Relaxed structures: Al0.625Ga0.375N/In0.0625Ga0.9375N on Al0.625Ga0.375N(0001)

Each layer is strained to the substrate's lattice, and an alloy is one quasirandom cell.

Bulk In0.0625Ga0.9375N, strained in its (0001) plane (In0.0625Ga0.9375N), relaxed in r2SCAN+rVV10:
{"group": "P3m1", "cell": {"a": 6.264, "c": 10.556}, "sites": [["Ga", "1a", 0, 0, 0.6256], ["Ga", "1c", "2/3", "1/3", 0.3745], ["Ga", "1c", "2/3", "1/3", 0.8762], ["Ga", "3d", 0.0019, 0.5009, 0.1246], ["Ga", "3d", 0.1679, 0.3357, 0.8727], ["Ga", "3d", 0.1688, 0.3377, 0.3802], ["Ga", "3d", 0.5009, 0.0019, 0.6263], ["In", "1a", 0, 0, 0.1306], ["N", "1a", 0, 0, 0.3293], ["N", "1a", 0, 0, 0.8112], ["N", "1c", "2/3", "1/3", 0.0621], ["N", "1c", "2/3", "1/3", 0.5595], ["N", "3d", 0.001, 0.5005, 0.3109], ["N", "3d", 0.1676, 0.3353, 0.564], ["N", "3d", 0.176, 0.352, 0.0551], ["N", "3d", 0.5011, 0.0023, 0.8099]]}

A superlattice of the two layers (16 Al, 30 Ga, 2 In and 48 N atoms), relaxed in r2SCAN:
96
Lattice="6.264 0 0 -3.132 5.4248 0 0 0 31.0062" pbc="T T T"
N 1.577 0.899 0.671
N 4.687 0.899 0.671
N 0 3.625 0.684
N 3.132 3.613 0.654
Al 0 1.802 1.237
Al 3.132 1.804 1.258
Al -1.568 4.523 1.252
Al 1.568 4.523 1.252
N 0 1.766 3.132
N 3.132 1.769 3.144
N -1.569 4.565 3.13
N 1.569 4.565 3.13
Al 1.564 0.911 3.765
Al 4.7 0.911 3.765
Ga 0 3.615 3.759
Ga 3.132 3.617 3.768
N 1.566 0.947 5.666
N 4.699 0.947 5.666
N 0 3.584 5.697
N 3.132 3.585 5.703
Al 0 1.807 6.294
Al 3.132 1.806 6.294
Ga -1.564 4.531 6.325
Ga 1.565 4.531 6.325
N 0 1.852 8.182
N 3.132 1.85 8.182
N -1.565 4.489 8.274
N 1.565 4.489 8.274
Ga 1.565 0.921 8.856
Ga 4.699 0.921 8.856
Al 0 3.612 8.86
Al 3.132 3.613 8.852
N 3.132 3.612 10.743
N 1.565 0.914 10.803
N 4.7 0.914 10.803
N 0 3.61 10.755
Al -1.57 4.517 11.346
Al 1.57 4.517 11.346
Al 0 1.814 11.389
Al 3.132 1.819 11.373
N -1.574 4.555 13.225
N 1.574 4.555 13.225
N 0 1.773 13.283
N 3.132 1.783 13.254
Al 1.58 0.898 13.865
Al 4.684 0.898 13.865
Ga 0 3.635 13.877
Ga 3.132 3.619 13.906
N 1.655 0.851 15.737
N 4.61 0.851 15.737
N 0 3.716 15.803
N 3.132 3.617 15.868
Ga 3.132 1.788 16.491
Ga -1.558 4.534 16.504
Ga 1.558 4.534 16.504
In 0 1.793 16.553
N 3.132 1.799 18.467
N -1.562 4.526 18.475
N 1.562 4.526 18.475
N 0 1.806 18.657
Ga 3.132 3.614 19.131
Ga 1.586 0.893 19.196
Ga 4.678 0.893 19.196
Ga 0 3.639 19.19
N 1.574 0.897 21.141
N 4.689 0.897 21.141
N 0 3.624 21.137
N 3.132 3.613 21.091
Ga 0 1.806 21.781
Ga 3.132 1.816 21.788
Ga -1.575 4.512 21.786
Ga 1.575 4.512 21.786
N 0 1.804 23.745
N 3.132 1.817 23.73
N -1.577 4.509 23.729
N 1.577 4.509 23.729
Ga 1.577 0.892 24.38
Ga 4.686 0.892 24.38
Ga 0 3.626 24.381
Ga 3.132 3.612 24.421
N 1.654 0.847 26.313
N 4.61 0.847 26.313
N 0 3.713 26.313
N 3.132 3.612 26.387
Ga 3.132 1.794 27.035
Ga -1.558 4.519 27.039
Ga 1.557 4.519 27.039
In 0 1.803 27.096
N 3.132 1.802 29.006
N -1.563 4.518 29.012
N 1.563 4.518 29.012
N 0 1.806 29.199
Ga 1.587 0.89 29.727
Ga 4.676 0.89 29.727
Ga 0 3.637 29.734
Ga 3.132 3.611 29.686

A superlattice of the two layers (14 Al, 33 Ga, 1 In and 48 N atoms), relaxed in r2SCAN:
96
Lattice="6.264 0 0 -3.132 5.4248 0 0 0 31.0062" pbc="T T T"
N -0.001 1.766 0.628
N 3.131 1.769 0.643
N -1.569 4.564 0.625
N 1.568 4.564 0.625
Ga -0.001 3.613 1.244
Al 1.563 0.911 1.253
Al 4.699 0.911 1.253
Ga 3.131 3.616 1.255
N 1.565 0.946 3.156
N 4.698 0.946 3.156
N -0.001 3.584 3.185
N 3.131 3.584 3.192
Al 0 1.808 3.786
Al 3.132 1.807 3.786
Ga -1.566 4.529 3.815
Ga 1.565 4.529 3.815
N 0 1.852 5.676
N 3.132 1.852 5.676
N -1.566 4.488 5.767
N 1.565 4.488 5.767
Ga 1.566 0.919 6.348
Ga 4.698 0.919 6.348
Al 0 3.613 6.354
Al 3.132 3.613 6.353
N 1.566 0.913 8.295
N 4.698 0.913 8.295
N 0 3.612 8.252
N 3.132 3.612 8.251
Al 0 1.813 8.875
Al 3.132 1.813 8.875
Al -1.566 4.521 8.85
Al 1.566 4.521 8.85
N -1.566 4.564 10.736
N 1.566 4.564 10.736
N 0 1.772 10.76
N 3.132 1.772 10.76
Al 1.566 0.911 11.379
Al 4.698 0.911 11.379
Ga 0 3.619 11.383
Ga 3.132 3.619 11.384
N 1.566 0.947 13.278
N 4.699 0.947 13.278
N 0.001 3.58 13.321
N 3.133 3.581 13.322
Al 0.001 1.8 13.914
Al 3.133 1.8 13.914
Ga -1.565 4.533 13.935
Ga 1.566 4.533 13.935
N 0.001 1.802 15.808
N 3.133 1.8 15.808
N -1.564 4.522 15.876
N 1.566 4.522 15.876
Ga 1.566 0.912 16.508
Ga 4.7 0.912 16.508
Ga 0.001 3.602 16.511
Ga 3.133 3.603 16.505
N 1.565 0.905 18.461
N 4.7 0.905 18.461
N 0.001 3.606 18.462
N 3.133 3.608 18.451
Ga 0.001 1.803 19.137
Ga 3.133 1.807 19.122
Ga -1.569 4.515 19.11
Ga 1.57 4.515 19.11
N 0 1.804 21.095
N 3.132 1.812 21.067
N -1.573 4.513 21.059
N 1.574 4.513 21.059
Ga 1.579 0.891 21.726
Ga 4.686 0.891 21.726
Ga 0 3.629 21.723
Ga 3.132 3.614 21.747
N 1.654 0.848 23.658
N 4.61 0.848 23.658
N 3.132 3.613 23.721
N 0 3.716 23.656
In 0 1.806 24.44
Ga 3.132 1.797 24.379
Ga -1.559 4.52 24.382
Ga 1.559 4.52 24.382
N 3.132 1.802 26.353
N -1.563 4.519 26.358
N 1.562 4.519 26.359
N 0 1.807 26.545
Ga 3.131 3.612 27.029
Ga 1.586 0.891 27.075
Ga 4.677 0.891 27.075
Ga -0.001 3.636 27.082
N 1.576 0.898 29.02
N 4.686 0.898 29.02
N -0.001 3.623 29.033
N 3.131 3.611 29
Ga -0.001 1.8 29.666
Ga 3.131 1.805 29.692
Ga -1.572 4.521 29.683
Ga 1.57 4.521 29.683
